Relaxed structures from a DFT study of AlF adsorbed on Al-terminated Al3Ta(110)

They can include metastable forms and reference structures, such as a clean host or a free molecule. Learned potentials proposed many of the starting structures, and made any amorphous part.

A slab (Al67FTa18), relaxed in rev-vdW-DF2 with the first 48 atoms held:
86
Lattice="10.8783 0 0 -2.7196 12.8247 0 0 0 25" pbc="T T F"
Al 1.36 2.138 6
Al 4.079 2.138 6
Al 6.799 2.138 6
Al 9.518 2.138 6
Al -1.36 6.412 6
Al 1.36 6.412 6
Al 4.079 6.412 6
Al 6.799 6.412 6
Al -1.36 10.687 6
Al 1.36 10.687 6
Al 4.079 10.687 6
Al 6.799 10.687 6
Al 0 0 7.36
Ta 2.72 0 7.36
Al 5.439 0 7.36
Ta 8.159 0 7.36
Ta 0 4.275 7.36
Al 2.72 4.275 7.36
Ta 5.439 4.275 7.36
Al 8.159 4.275 7.36
Al 0 8.55 7.36
Ta 2.72 8.55 7.36
Al 5.439 8.55 7.36
Ta 8.159 8.55 7.36
Al 1.36 2.138 8.72
Al 4.079 2.138 8.72
Al 6.799 2.138 8.72
Al 9.518 2.138 8.72
Al -1.36 6.412 8.72
Al 1.36 6.412 8.72
Al 4.079 6.412 8.72
Al 6.799 6.412 8.72
Al -1.36 10.687 8.72
Al 1.36 10.687 8.72
Al 4.079 10.687 8.72
Al 6.799 10.687 8.72
Ta 0 0 10.079
Al 2.72 0 10.079
Ta 5.439 0 10.079
Al 8.159 0 10.079
Al 0 4.275 10.079
Ta 2.72 4.275 10.079
Al 5.439 4.275 10.079
Ta 8.159 4.275 10.079
Ta 0 8.55 10.079
Al 2.72 8.55 10.079
Ta 5.439 8.55 10.079
Al 8.159 8.55 10.079
Al 1.362 2.132 11.395
Al 4.08 2.141 11.414
Al 6.798 2.141 11.413
Al 9.517 2.133 11.395
Al 4.08 6.419 11.414
Al 6.801 6.419 11.414
Al -1.361 10.689 11.411
Al 1.364 10.692 11.409
Al 4.08 10.69 11.411
Al 6.798 10.687 11.412
Al -1.355 6.405 11.452
Al 1.354 6.406 11.453
Ta 0.001 4.219 12.781
Ta 5.439 4.282 12.79
Ta 2.728 8.568 12.768
Ta 8.153 8.562 12.767
Ta 0.006 12.817 12.789
Ta 5.435 12.818 12.788
Al 5.44 0.003 13.009
Al 2.725 4.301 12.993
Al 8.155 4.301 12.993
Al 0 8.576 12.964
Al 5.441 8.558 13.007
Al 8.159 12.807 13.009
Al 1.389 2.095 14.013
Al 9.489 2.096 14.012
Al 4.079 10.691 14.05
Al 4.086 2.141 14.052
Al 6.794 2.143 14.053
Al 4.089 6.431 14.066
Al 6.79 6.429 14.066
Al -1.364 10.687 14.054
Al 1.365 10.69 14.051
Al 6.802 10.688 14.055
Al -1.384 6.559 14.161
Al 1.386 6.56 14.16
Al 0.001 4.592 15.351
F 0.004 4.084 16.942

A slab (Al67FTa18), relaxed in rev-vdW-DF2 with the first 48 atoms held:
86
Lattice="10.8783 0 0 -2.7196 12.8247 0 0 0 25" pbc="T T F"
Al 1.36 2.138 6
Al 4.079 2.138 6
Al 6.799 2.138 6
Al 9.518 2.138 6
Al -1.36 6.412 6
Al 1.36 6.412 6
Al 4.079 6.412 6
Al 6.799 6.412 6
Al -1.36 10.687 6
Al 1.36 10.687 6
Al 4.079 10.687 6
Al 6.799 10.687 6
Al 0 0 7.36
Ta 2.72 0 7.36
Al 5.439 0 7.36
Ta 8.159 0 7.36
Ta 0 4.275 7.36
Al 2.72 4.275 7.36
Ta 5.439 4.275 7.36
Al 8.159 4.275 7.36
Al 0 8.55 7.36
Ta 2.72 8.55 7.36
Al 5.439 8.55 7.36
Ta 8.159 8.55 7.36
Al 1.36 2.138 8.72
Al 4.079 2.138 8.72
Al 6.799 2.138 8.72
Al 9.518 2.138 8.72
Al -1.36 6.412 8.72
Al 1.36 6.412 8.72
Al 4.079 6.412 8.72
Al 6.799 6.412 8.72
Al -1.36 10.687 8.72
Al 1.36 10.687 8.72
Al 4.079 10.687 8.72
Al 6.799 10.687 8.72
Ta 0 0 10.079
Al 2.72 0 10.079
Ta 5.439 0 10.079
Al 8.159 0 10.079
Al 0 4.275 10.079
Ta 2.72 4.275 10.079
Al 5.439 4.275 10.079
Ta 8.159 4.275 10.079
Ta 0 8.55 10.079
Al 2.72 8.55 10.079
Ta 5.439 8.55 10.079
Al 8.159 8.55 10.079
Al 1.356 2.139 11.415
Al 4.076 2.128 11.393
Al 6.801 2.136 11.394
Al 9.516 2.145 11.414
Al -1.362 6.422 11.409
Al 1.36 6.416 11.416
Al 4.083 6.4 11.421
Al -1.354 10.693 11.408
Al 1.364 10.685 11.412
Al 4.082 10.689 11.411
Al 6.806 10.693 11.407
Al 6.792 6.407 11.508
Ta 5.415 4.208 12.772
Ta -0.011 4.286 12.794
Ta 2.733 8.548 12.781
Ta 8.189 8.585 12.754
Ta -0.001 12.817 12.788
Ta 5.444 12.823 12.79
Al 0.002 0.008 13.008
Al 2.703 4.279 12.987
Al 8.143 4.342 13.016
Al 0.02 8.562 12.999
Al 5.453 8.577 12.963
Al 2.716 12.803 13.004
Al 4.042 2.102 14.012
Al 6.816 2.09 14.005
Al 9.519 2.15 14.05
Al -1.352 10.691 14.044
Al 6.813 10.693 14.049
Al 1.348 2.14 14.056
Al -1.321 6.445 14.063
Al 1.383 6.423 14.062
Al 4.128 6.462 14.077
Al 1.372 10.685 14.056
Al 4.087 10.686 14.055
Al 6.905 6.73 14.328
Al 5.869 4.627 15.323
F 5.809 4.013 16.879

A slab (Al67FTa18), relaxed in rev-vdW-DF2 with the first 48 atoms held:
86
Lattice="10.8783 0 0 -2.7196 12.8247 0 0 0 25" pbc="T T F"
Al 1.36 2.138 6
Al 4.079 2.138 6
Al 6.799 2.138 6
Al 9.518 2.138 6
Al -1.36 6.412 6
Al 1.36 6.412 6
Al 4.079 6.412 6
Al 6.799 6.412 6
Al -1.36 10.687 6
Al 1.36 10.687 6
Al 4.079 10.687 6
Al 6.799 10.687 6
Al 0 0 7.36
Ta 2.72 0 7.36
Al 5.439 0 7.36
Ta 8.159 0 7.36
Ta 0 4.275 7.36
Al 2.72 4.275 7.36
Ta 5.439 4.275 7.36
Al 8.159 4.275 7.36
Al 0 8.55 7.36
Ta 2.72 8.55 7.36
Al 5.439 8.55 7.36
Ta 8.159 8.55 7.36
Al 1.36 2.138 8.72
Al 4.079 2.138 8.72
Al 6.799 2.138 8.72
Al 9.518 2.138 8.72
Al -1.36 6.412 8.72
Al 1.36 6.412 8.72
Al 4.079 6.412 8.72
Al 6.799 6.412 8.72
Al -1.36 10.687 8.72
Al 1.36 10.687 8.72
Al 4.079 10.687 8.72
Al 6.799 10.687 8.72
Ta 0 0 10.079
Al 2.72 0 10.079
Ta 5.439 0 10.079
Al 8.159 0 10.079
Al 0 4.275 10.079
Ta 2.72 4.275 10.079
Al 5.439 4.275 10.079
Ta 8.159 4.275 10.079
Ta 0 8.55 10.079
Al 2.72 8.55 10.079
Ta 5.439 8.55 10.079
Al 8.159 8.55 10.079
Al 1.36 2.137 11.412
Al 4.081 2.139 11.417
Al 6.799 2.138 11.419
Al 9.516 2.136 11.417
Al -1.358 6.415 11.417
Al 1.359 6.415 11.417
Al 4.079 6.414 11.431
Al 6.8 6.413 11.432
Al -1.359 10.685 11.417
Al 1.358 10.685 11.416
Al 4.078 10.687 11.431
Al 6.8 10.686 11.432
Ta 2.718 0.004 12.793
Ta 0.001 4.27 12.793
Ta 5.439 4.281 12.79
Ta 2.716 8.55 12.784
Al 5.44 8.55 12.776
Ta 8.163 8.55 12.782
Ta 5.439 12.818 12.79
Al 2.723 4.283 13.016
Al 8.156 4.281 13.014
Al 0 8.55 13.027
Al 2.722 12.819 13.013
Al 8.155 12.815 13.017
Al 1.36 2.137 14.052
Al 4.086 2.142 14.057
Al 6.799 2.137 14.064
Al 9.511 2.132 14.057
Al -1.352 6.416 14.059
Al 1.351 6.415 14.058
Al 4.11 6.442 14.129
Al 6.769 6.443 14.129
Al -1.351 10.684 14.058
Al 1.352 10.684 14.059
Al 4.109 10.66 14.126
Al 6.767 10.654 14.132
Al 5.43 8.549 15.533
F 5.403 8.55 17.213

A slab (Al67FTa18), relaxed in rev-vdW-DF2 with the first 48 atoms held:
86
Lattice="10.8783 0 0 -2.7196 12.8247 0 0 0 25" pbc="T T F"
Al 1.36 2.138 6
Al 4.079 2.138 6
Al 6.799 2.138 6
Al 9.518 2.138 6
Al -1.36 6.412 6
Al 1.36 6.412 6
Al 4.079 6.412 6
Al 6.799 6.412 6
Al -1.36 10.687 6
Al 1.36 10.687 6
Al 4.079 10.687 6
Al 6.799 10.687 6
Al 0 0 7.36
Ta 2.72 0 7.36
Al 5.439 0 7.36
Ta 8.159 0 7.36
Ta 0 4.275 7.36
Al 2.72 4.275 7.36
Ta 5.439 4.275 7.36
Al 8.159 4.275 7.36
Al 0 8.55 7.36
Ta 2.72 8.55 7.36
Al 5.439 8.55 7.36
Ta 8.159 8.55 7.36
Al 1.36 2.138 8.72
Al 4.079 2.138 8.72
Al 6.799 2.138 8.72
Al 9.518 2.138 8.72
Al -1.36 6.412 8.72
Al 1.36 6.412 8.72
Al 4.079 6.412 8.72
Al 6.799 6.412 8.72
Al -1.36 10.687 8.72
Al 1.36 10.687 8.72
Al 4.079 10.687 8.72
Al 6.799 10.687 8.72
Ta 0 0 10.079
Al 2.72 0 10.079
Ta 5.439 0 10.079
Al 8.159 0 10.079
Al 0 4.275 10.079
Ta 2.72 4.275 10.079
Al 5.439 4.275 10.079
Ta 8.159 4.275 10.079
Ta 0 8.55 10.079
Al 2.72 8.55 10.079
Ta 5.439 8.55 10.079
Al 8.159 8.55 10.079
Al 1.364 2.128 11.393
Al 4.082 2.139 11.415
Al 6.8 2.145 11.413
Al 9.516 2.136 11.394
Al 1.355 6.401 11.422
Al 4.08 6.416 11.416
Al 6.802 6.422 11.409
Al -1.364 10.689 11.409
Al 1.361 10.691 11.409
Al 4.074 10.69 11.411
Al 6.792 10.691 11.41
Al -1.354 6.407 11.501
Ta 8.15 -0.001 12.79
Ta 0.024 4.211 12.774
Ta 5.448 4.284 12.793
Ta 2.71 8.554 12.782
Ta 8.13 8.579 12.755
Ta 0.007 12.814 12.79
Al 5.439 0.003 13.009
Al 2.735 4.28 12.988
Al 8.173 4.339 13.013
Al -0.014 8.575 12.962
Al 5.423 8.563 13.002
Al 8.161 12.807 13.004
Al 1.396 2.103 14.014
Al 6.8 2.15 14.049
Al 9.5 2.092 14.007
Al 4.09 2.136 14.055
Al 4.059 6.424 14.062
Al 6.761 6.442 14.063
Al 1.319 6.468 14.08
Al -1.374 10.687 14.052
Al 1.355 10.688 14.05
Al 4.071 10.692 14.052
Al 6.791 10.69 14.052
Al 9.42 6.711 14.311
Al -0.403 4.621 15.327
F -0.34 4.02 16.887

A slab (Al67FTa18), relaxed in rev-vdW-DF2 with the first 48 atoms held:
86
Lattice="10.8783 0 0 -2.7196 12.8247 0 0 0 25" pbc="T T F"
Al 1.36 2.138 6
Al 4.079 2.138 6
Al 6.799 2.138 6
Al 9.518 2.138 6
Al -1.36 6.412 6
Al 1.36 6.412 6
Al 4.079 6.412 6
Al 6.799 6.412 6
Al -1.36 10.687 6
Al 1.36 10.687 6
Al 4.079 10.687 6
Al 6.799 10.687 6
Al 0 0 7.36
Ta 2.72 0 7.36
Al 5.439 0 7.36
Ta 8.159 0 7.36
Ta 0 4.275 7.36
Al 2.72 4.275 7.36
Ta 5.439 4.275 7.36
Al 8.159 4.275 7.36
Al 0 8.55 7.36
Ta 2.72 8.55 7.36
Al 5.439 8.55 7.36
Ta 8.159 8.55 7.36
Al 1.36 2.138 8.72
Al 4.079 2.138 8.72
Al 6.799 2.138 8.72
Al 9.518 2.138 8.72
Al -1.36 6.412 8.72
Al 1.36 6.412 8.72
Al 4.079 6.412 8.72
Al 6.799 6.412 8.72
Al -1.36 10.687 8.72
Al 1.36 10.687 8.72
Al 4.079 10.687 8.72
Al 6.799 10.687 8.72
Ta 0 0 10.079
Al 2.72 0 10.079
Ta 5.439 0 10.079
Al 8.159 0 10.079
Al 0 4.275 10.079
Ta 2.72 4.275 10.079
Al 5.439 4.275 10.079
Ta 8.159 4.275 10.079
Ta 0 8.55 10.079
Al 2.72 8.55 10.079
Ta 5.439 8.55 10.079
Al 8.159 8.55 10.079
Al 1.358 2.135 11.417
Al 4.078 2.137 11.432
Al 6.8 2.136 11.432
Al 9.519 2.135 11.417
Al -1.36 6.412 11.412
Al 1.362 6.414 11.417
Al 4.079 6.412 11.419
Al 6.797 6.411 11.417
Al -1.361 10.69 11.417
Al 1.359 10.689 11.431
Al 4.081 10.688 11.432
Al 6.8 10.69 11.416
Ta 2.716 0 12.783
Al 5.439 0 12.776
Ta 8.163 0 12.783
Ta -0.001 4.28 12.793
Ta 5.439 4.269 12.79
Ta 8.16 8.546 12.793
Ta 2.72 8.556 12.79
Al 0 0 13.027
Al 2.722 4.269 13.014
Al 8.155 4.266 13.017
Al 0.003 8.559 13.017
Al 5.437 8.556 13.014
Al 1.352 2.134 14.059
Al 4.109 2.109 14.128
Al 6.768 2.106 14.13
Al 9.527 2.134 14.058
Al -1.36 6.413 14.052
Al 1.367 6.418 14.057
Al 4.079 6.413 14.064
Al 6.792 6.408 14.057
Al -1.369 10.691 14.058
Al 1.391 10.719 14.13
Al 4.05 10.716 14.128
Al 6.806 10.691 14.059
Al 5.439 0.001 15.534
F 5.438 0 17.213
